Relaxed surfaces of CaMgTm5S8 (Immm)

Miller indices refer to the conventional cell with roughly a = 7.6 Å, b = 7.6 Å, c = 10.7 Å. A slab's termination, or an adsorbate's site, needn't be the most stable one. Unless it was free, the lattice is the bulk crystal's, which may come from another functional.

A (110) slab (2 Ca, 2 Mg, 16 S and 10 Tm atoms), relaxed in PBEsol with the first 15 atoms held:
30
Lattice="7.5611 0 0 -0.0103 7.5611 0 0 0 23.4084" pbc="T T F"
S 5.703 5.71 10.339
Tm 3.781 0 10.377
S 1.848 1.851 10.416
S 5.708 1.85 10.377
Tm -0.005 3.781 10.377
Ca 3.775 3.781 10.377
S 1.843 5.711 10.377
S 0.037 0.037 12.993
S 3.762 0.039 13.049
Mg 1.898 1.9 13.049
Tm 5.678 1.9 13.049
S 0.034 3.762 13.049
Tm 1.892 5.681 13.049
Tm 5.673 5.681 13.049
S 3.758 3.764 13.105
S 7.528 7.538 7.339
S 3.784 3.789 7.529
S 7.518 3.792 7.575
S 3.781 7.523 7.575
Tm 1.859 1.862 7.885
Tm 5.677 1.858 7.853
Tm 1.85 5.679 7.853
Mg 5.734 5.742 7.908
Tm 3.802 0.024 15.589
Tm 0.019 3.802 15.589
S 1.927 1.929 15.653
S 5.666 5.674 15.742
Ca 0.026 0.026 15.753
S 5.675 1.928 15.758
S 1.92 5.677 15.758

A (001) slab (2 Ca, 2 Mg, 16 S and 10 Tm atoms), relaxed in PBEsol with the first 15 atoms held:
30
Lattice="7.5363 0 0 0 7.5756 0 0 0 23.3816" pbc="T T F"
Ca 0 0 10.381
Mg 3.768 0 10.381
S 1.95 1.907 10.381
S 5.586 1.907 10.381
Tm 0 3.788 10.381
S 1.95 5.669 10.381
S 5.586 5.669 10.381
S 3.768 0 13.016
S 3.768 3.788 13
S 0 0 13.113
Tm 1.884 1.894 13.057
Tm 5.652 1.894 13.057
S 0 3.788 13.097
Tm 1.884 5.682 13.057
Tm 5.652 5.682 13.057
S 3.768 3.788 7.321
S 0 0 7.515
S 0 3.788 7.572
S 3.768 0 7.656
Tm 1.876 1.943 7.859
Tm 5.661 1.943 7.859
Tm 1.876 5.632 7.859
Tm 5.661 5.632 7.859
Tm 3.768 0 15.629
Mg 0 3.788 15.633
S 1.863 1.882 15.724
S 5.674 1.882 15.724
S 1.863 5.693 15.724
S 5.674 5.693 15.724
Ca 3.768 3.788 15.814
